Relaxed point defects in Nd2Mo3O12 (Pbcn)

Each is one defect in a periodic cell, named by the atoms that it adds and removes. Nearby atoms may have rearranged, and its site needn't be the most stable one. Unless it was free, the lattice is the bulk crystal's, which may come from another functional.

Mo in place of one Nd atom (Mo13Nd7O48, charge +3), loosely relaxed in r2SCAN:
68
Lattice="0 10.3223 0 0 0 10.4181 14.485 0 0" pbc="T T T"
O 11.229 3.158 0.248
Mo 1.597 2.564 0.305
Nd 5.526 7.712 0.334
O 10.658 8.422 0.327
O 14.206 3.109 0.578
O 7.737 8.408 0.598
O 12.618 5.577 0.779
O 9.184 0.541 0.868
Mo 12.587 3.857 1.092
Mo 9.246 9.126 1.168
O 13.825 9.13 1.412
O 1.227 1.058 1.469
O 8.114 3.897 1.501
O 6.049 5.921 1.725
O 2.075 3.544 1.882
O 4.94 8.864 2.336
Mo 0.181 10.201 2.498
Mo 7.194 4.907 2.621
O 12.383 3.593 2.805
O 9.408 8.829 2.888
O 13.51 0.826 3.382
O 8.306 5.939 3.5
O 1.091 9.248 3.648
Mo 2.017 3.986 3.732
O 6.309 3.874 3.752
O 1.917 5.701 4.085
Mo 5.143 9.144 4.067
O 5.144 0.551 4.428
O 0.592 3.228 4.361
O 3.376 3.322 4.574
O 6.661 8.447 4.588
Nd 8.883 7.724 4.949
Nd 12.765 2.575 4.959
O 3.809 8.374 4.961
Nd 5.554 2.596 5.516
O 11.084 6.98 5.507
Nd 1.702 7.721 5.504
O 10.675 1.876 5.575
O 13.927 7.196 5.725
O 7.751 1.882 5.85
O 12.658 4.62 6.039
O 9.229 9.76 6.115
Mo 12.492 6.365 6.339
Mo 9.264 1.168 6.412
O 8.081 6.372 6.695
O 13.805 1.315 6.787
O 6.009 4.375 6.97
O 1.262 9.613 7.123
O 2.073 6.338 7.533
O 4.728 1.621 7.754
Mo 7.164 5.396 7.837
Mo 0.168 0.356 7.971
O 9.398 1.464 8.143
O 12.367 6.708 8.075
O 8.261 4.351 8.747
O 13.524 9.663 8.813
O 6.282 6.459 8.939
O 0.998 1.503 9.226
Mo 1.961 5.994 9.249
Mo 4.892 1.302 9.449
O 1.814 4.141 9.675
O 4.934 9.907 9.709
O 0.544 6.803 9.83
O 6.405 1.973 9.969
O 3.333 6.677 10.058
Nd 12.748 7.727 10.132
Nd 8.874 2.579 10.165
O 3.347 2.025 10.371

Mo in place of one Nd atom (Mo13Nd7O48, charge +2, atomic moments summing to 0.9 μB), loosely relaxed in r2SCAN:
68
Lattice="0 10.3223 0 0 0 10.4181 14.485 0 0" pbc="T T T"
Mo 1.598 2.559 0.321
O 11.221 3.151 0.251
Nd 5.481 7.708 0.327
O 10.649 8.403 0.303
O 14.204 3.094 0.573
O 7.733 8.385 0.588
O 9.175 0.524 0.834
O 12.623 5.565 0.779
Mo 12.594 3.846 1.092
Mo 9.244 9.106 1.144
O 13.809 9.103 1.444
O 1.214 1.015 1.522
O 8.106 3.894 1.493
O 6.048 5.923 1.728
O 2.063 3.612 1.934
O 4.946 8.853 2.343
Mo 0.183 10.187 2.521
Mo 7.194 4.909 2.618
O 12.384 3.587 2.804
O 9.416 8.817 2.868
O 13.504 0.813 3.415
O 8.313 5.942 3.491
Mo 2.008 4.006 3.743
O 1.109 9.229 3.666
O 6.32 3.881 3.759
O 1.923 5.731 4.096
Mo 5.151 9.142 4.075
O 5.15 0.551 4.431
O 0.573 3.261 4.389
O 3.387 3.335 4.579
O 6.678 8.453 4.59
Nd 8.901 7.731 4.936
Nd 12.805 2.548 4.971
O 3.839 8.366 4.98
O 10.644 1.898 5.544
Nd 5.503 2.607 5.518
O 11.074 6.985 5.519
Nd 1.7 7.713 5.523
O 13.922 7.165 5.743
O 7.727 1.895 5.838
O 12.62 4.607 6.056
O 9.216 9.777 6.088
Mo 9.247 1.187 6.389
Mo 12.48 6.351 6.356
O 8.085 6.378 6.686
O 13.773 1.305 6.784
O 6.016 4.381 6.971
O 1.272 9.606 7.1
O 2.082 6.342 7.522
O 4.729 1.623 7.742
Mo 7.176 5.4 7.834
Mo 0.169 0.343 7.965
O 9.387 1.482 8.123
O 12.352 6.695 8.088
O 8.277 4.354 8.738
O 13.528 9.635 8.821
O 6.308 6.464 8.943
O 0.999 1.452 9.167
Mo 1.972 6.005 9.252
Mo 4.883 1.313 9.444
O 1.832 4.21 9.64
O 4.94 9.916 9.712
O 0.544 6.817 9.834
O 6.398 1.991 9.962
O 3.365 6.706 10.049
Nd 12.805 7.741 10.142
Nd 8.884 2.576 10.158
O 3.36 2.032 10.363
